Relaxed structures from a DFT study of these cases:
- Br in place of one Ru atom in the top plane of the Ru(10-10) surface
- Br in place of one Ru atom 0.7 Å below the Ru(10-10) surface
- Br in place of one Ru atom 3.0 Å below the Ru(10-10) surface
- Br in place of one Ru atom 4.6 Å below the Ru(10-10) surface

They can include metastable forms, forms that only their symmetry keeps from distorting, and reference structures, such as a clean host or a free molecule. Many lattices were held, and may come from another functional. Learned potentials proposed many of the starting structures, and made any amorphous part.

A slab (1 Br and 59 Ru atoms), relaxed in rev-vdW-DF2 with the first 18 atoms held:
60
Lattice="8.127 0 0 0 8.5463 0 0 0 23.7" pbc="T T F"
Ru 1.355 1.068 5.5
Ru 4.064 1.068 5.5
Ru 6.772 1.068 5.5
Ru 1.355 5.341 5.5
Ru 4.064 5.341 5.5
Ru 6.772 5.341 5.5
Ru 0 3.205 6.282
Ru 2.709 3.205 6.282
Ru 5.418 3.205 6.282
Ru 0 7.478 6.282
Ru 2.709 7.478 6.282
Ru 5.418 7.478 6.282
Ru 0 1.068 7.846
Ru 2.709 1.068 7.846
Ru 5.418 1.068 7.846
Ru 0 5.341 7.846
Ru 2.709 5.341 7.846
Ru 5.418 5.341 7.846
Ru 1.354 3.205 8.596
Ru 4.063 3.203 8.596
Ru 6.774 3.204 8.595
Ru 1.355 7.477 8.599
Ru 4.062 7.478 8.599
Ru 6.775 7.478 8.593
Ru 1.356 1.063 10.18
Ru 4.065 1.071 10.181
Ru 6.775 1.071 10.178
Ru 1.357 5.345 10.182
Ru 4.067 5.338 10.177
Ru 6.774 5.336 10.176
Ru 2.709 3.201 10.952
Ru 5.42 3.203 10.952
Ru 8.124 3.202 10.957
Ru 2.725 7.482 10.955
Ru 5.423 7.481 10.955
Ru 8.118 7.482 10.968
Ru 2.718 1.063 12.544
Ru 8.117 1.063 12.55
Ru 2.719 5.338 12.53
Ru 5.419 5.347 12.534
Ru 0 5.35 12.537
Ru 5.426 1.066 12.554
Ru 1.355 3.206 13.286
Ru 4.065 3.21 13.307
Ru 6.777 3.205 13.329
Ru 1.361 7.474 13.3
Ru 4.088 7.475 13.302
Ru 6.769 7.472 13.298
Ru 4.069 1.076 14.824
Ru 1.347 5.304 14.847
Ru 4.083 5.347 14.83
Ru 6.735 5.326 14.819
Ru 1.345 1.101 14.854
Ru 6.709 1.053 14.861
Ru 5.402 3.248 15.54
Ru 2.672 7.452 15.492
Ru 0.016 3.201 15.553
Ru 2.708 3.193 15.556
Ru 0.109 7.429 15.584
Br 6.458 8.323 17.072

A slab (1 Br and 59 Ru atoms), relaxed in rev-vdW-DF2 with the first 18 atoms held:
60
Lattice="8.127 0 0 0 8.5463 0 0 0 23.7" pbc="T T F"
Ru 1.355 1.068 5.5
Ru 4.064 1.068 5.5
Ru 6.772 1.068 5.5
Ru 1.355 5.341 5.5
Ru 4.064 5.341 5.5
Ru 6.772 5.341 5.5
Ru 0 3.205 6.282
Ru 2.709 3.205 6.282
Ru 5.418 3.205 6.282
Ru 0 7.478 6.282
Ru 2.709 7.478 6.282
Ru 5.418 7.478 6.282
Ru 0 1.068 7.846
Ru 2.709 1.068 7.846
Ru 5.418 1.068 7.846
Ru 0 5.341 7.846
Ru 2.709 5.341 7.846
Ru 5.418 5.341 7.846
Ru 1.354 3.208 8.597
Ru 4.063 3.204 8.598
Ru 6.773 3.204 8.598
Ru 1.354 7.478 8.596
Ru 4.062 7.479 8.595
Ru 6.774 7.479 8.595
Ru 1.355 1.063 10.169
Ru 4.064 1.072 10.183
Ru 6.773 1.072 10.183
Ru 1.354 5.349 10.185
Ru 4.065 5.337 10.179
Ru 6.771 5.337 10.179
Ru 2.711 3.202 10.954
Ru 5.418 3.203 10.961
Ru 8.125 3.202 10.954
Ru 2.723 7.483 10.966
Ru 5.418 7.482 10.954
Ru 8.113 7.483 10.966
Ru 2.721 1.072 12.548
Ru 8.118 1.072 12.549
Ru 2.721 5.345 12.534
Ru 5.419 5.342 12.542
Ru 8.118 5.345 12.534
Ru 5.419 1.075 12.555
Ru 1.356 3.201 13.292
Ru 4.063 3.207 13.332
Ru 6.774 3.207 13.333
Ru 1.356 7.477 13.304
Ru 4.081 7.478 13.294
Ru 6.757 7.478 13.295
Ru 4.074 1.052 14.838
Ru 6.765 1.052 14.838
Ru 1.355 5.311 14.848
Ru 4.095 5.354 14.832
Ru 6.742 5.354 14.833
Ru 1.356 1.116 14.859
Ru 0.066 7.469 15.502
Ru 2.646 7.468 15.502
Ru 0.035 3.243 15.562
Ru 2.676 3.243 15.563
Ru 5.419 3.286 15.581
Br 5.42 1.211 17.058

A slab (1 Br and 59 Ru atoms), relaxed in rev-vdW-DF2 with the first 18 atoms held:
60
Lattice="8.127 0 0 0 8.5463 0 0 0 23.7" pbc="T T F"
Ru 1.355 1.068 5.5
Ru 4.064 1.068 5.5
Ru 6.772 1.068 5.5
Ru 1.355 5.341 5.5
Ru 4.064 5.341 5.5
Ru 6.772 5.341 5.5
Ru 0 3.205 6.282
Ru 2.709 3.205 6.282
Ru 5.418 3.205 6.282
Ru 0 7.478 6.282
Ru 2.709 7.478 6.282
Ru 5.418 7.478 6.282
Ru 0 1.068 7.846
Ru 2.709 1.068 7.846
Ru 5.418 1.068 7.846
Ru 0 5.341 7.846
Ru 2.709 5.341 7.846
Ru 5.418 5.341 7.846
Ru 1.355 3.204 8.592
Ru 4.065 3.203 8.599
Ru 6.771 3.203 8.599
Ru 1.354 7.479 8.592
Ru 4.065 7.479 8.599
Ru 6.771 7.479 8.599
Ru 1.355 1.068 10.176
Ru 4.052 1.069 10.195
Ru 6.784 1.069 10.195
Ru 1.355 5.342 10.176
Ru 4.062 5.342 10.185
Ru 6.774 5.342 10.185
Ru 0.005 3.206 10.949
Ru 2.704 3.206 10.949
Ru 5.418 3.208 10.949
Ru 0.005 7.478 10.949
Ru 2.704 7.478 10.949
Ru 5.418 7.476 10.949
Ru 2.711 1.069 12.53
Ru 5.418 1.069 12.546
Ru 8.125 1.069 12.53
Ru 5.418 5.342 12.54
Ru 0.015 5.342 12.554
Ru 2.694 5.342 12.554
Ru 1.355 3.174 13.331
Ru 4.052 3.223 13.294
Ru 6.784 3.223 13.294
Ru 1.354 7.51 13.332
Ru 4.052 7.461 13.294
Ru 6.784 7.461 13.294
Ru 4.115 1.069 14.816
Ru 6.723 1.069 14.816
Ru 1.355 5.341 14.845
Ru 4.045 5.342 14.878
Ru 6.792 5.342 14.879
Ru 2.718 3.181 15.519
Ru 5.418 3.207 15.541
Ru 8.118 3.183 15.519
Ru 2.718 7.503 15.519
Ru 5.418 7.477 15.541
Ru 8.118 7.501 15.519
Br 1.367 1.072 16.626

A slab (1 Br and 59 Ru atoms), relaxed in rev-vdW-DF2 with the first 18 atoms held:
60
Lattice="8.127 0 0 0 8.5463 0 0 0 23.7" pbc="T T F"
Ru 1.355 1.068 5.5
Ru 4.064 1.068 5.5
Ru 6.772 1.068 5.5
Ru 1.355 5.341 5.5
Ru 4.064 5.341 5.5
Ru 6.772 5.341 5.5
Ru 0 3.205 6.282
Ru 2.709 3.205 6.282
Ru 5.418 3.205 6.282
Ru 0 7.478 6.282
Ru 2.709 7.478 6.282
Ru 5.418 7.478 6.282
Ru 0 1.068 7.846
Ru 2.709 1.068 7.846
Ru 5.418 1.068 7.846
Ru 0 5.341 7.846
Ru 2.709 5.341 7.846
Ru 5.418 5.341 7.846
Ru 1.362 3.209 8.593
Ru 4.063 3.213 8.608
Ru 6.764 3.209 8.593
Ru 1.362 7.474 8.593
Ru 4.063 7.47 8.608
Ru 6.764 7.474 8.593
Ru 1.408 1.069 10.126
Ru 6.718 1.069 10.126
Ru 4.063 1.068 10.199
Ru 1.367 5.341 10.185
Ru 4.063 5.341 10.202
Ru 6.759 5.341 10.185
Ru -0.001 3.256 10.928
Ru -0.001 7.426 10.926
Ru 2.705 3.208 10.986
Ru 5.421 3.208 10.986
Ru 2.705 7.474 10.986
Ru 5.421 7.474 10.986
Br 0.004 1.059 12.281
Ru 2.768 1.068 12.584
Ru 5.357 1.068 12.585
Ru 2.706 5.341 12.558
Ru 5.417 5.341 12.558
Ru 8.125 5.34 12.569
Ru 4.062 3.216 13.345
Ru 4.062 7.466 13.345
Ru 1.373 3.242 13.368
Ru 6.75 3.243 13.367
Ru 1.374 7.441 13.368
Ru 6.748 7.44 13.368
Ru 4.061 1.068 14.899
Ru 1.363 5.341 14.895
Ru 4.061 5.341 14.897
Ru 6.76 5.341 14.895
Ru 1.37 1.069 14.987
Ru 6.755 1.069 14.986
Ru 2.704 3.205 15.601
Ru 5.42 3.204 15.601
Ru 8.125 3.215 15.569
Ru 2.702 7.477 15.6
Ru 5.42 7.477 15.601
Ru 8.124 7.467 15.568

A slab (1 Br and 59 Ru atoms), relaxed in rev-vdW-DF2 with the first 18 atoms held:
60
Lattice="8.127 0 0 0 8.5463 0 0 0 23.7" pbc="T T F"
Ru 1.355 1.068 5.5
Ru 4.064 1.068 5.5
Ru 6.772 1.068 5.5
Ru 1.355 5.341 5.5
Ru 4.064 5.341 5.5
Ru 6.772 5.341 5.5
Ru 0 3.205 6.282
Ru 2.709 3.205 6.282
Ru 5.418 3.205 6.282
Ru 0 7.478 6.282
Ru 2.709 7.478 6.282
Ru 5.418 7.478 6.282
Ru 0 1.068 7.846
Ru 2.709 1.068 7.846
Ru 5.418 1.068 7.846
Ru 0 5.341 7.846
Ru 2.709 5.341 7.846
Ru 5.418 5.341 7.846
Ru 1.379 7.485 8.53
Ru 6.748 7.485 8.53
Ru 1.356 3.204 8.588
Ru 4.063 3.204 8.605
Ru 6.771 3.204 8.588
Ru 4.064 7.481 8.614
Ru 1.368 1.117 10.178
Ru 4.064 1.082 10.199
Ru 6.758 1.117 10.178
Ru 1.387 5.296 10.167
Ru 4.063 5.332 10.2
Ru 6.741 5.295 10.167
Ru 0 3.195 10.979
Ru 2.71 3.203 10.986
Ru 5.417 3.203 10.985
Br 0.005 7.314 11.003
Ru 2.781 7.485 10.964
Ru 5.346 7.485 10.964
Ru 0 1.117 12.604
Ru 2.692 1.069 12.561
Ru 5.435 1.069 12.561
Ru 0 5.294 12.627
Ru 2.695 5.337 12.564
Ru 5.432 5.338 12.563
Ru 4.064 3.204 13.334
Ru 4.064 7.479 13.338
Ru 1.367 3.203 13.353
Ru 6.76 3.203 13.353
Ru 1.394 7.485 13.419
Ru 6.733 7.485 13.418
Ru 1.359 1.083 14.911
Ru 4.064 1.084 14.898
Ru 6.768 1.083 14.911
Ru 1.362 5.33 14.91
Ru 4.064 5.328 14.9
Ru 6.766 5.33 14.91
Ru 0 3.204 15.599
Ru 2.717 3.205 15.598
Ru 5.411 3.204 15.598
Ru 0 7.477 15.606
Ru 2.715 7.479 15.576
Ru 5.413 7.479 15.575
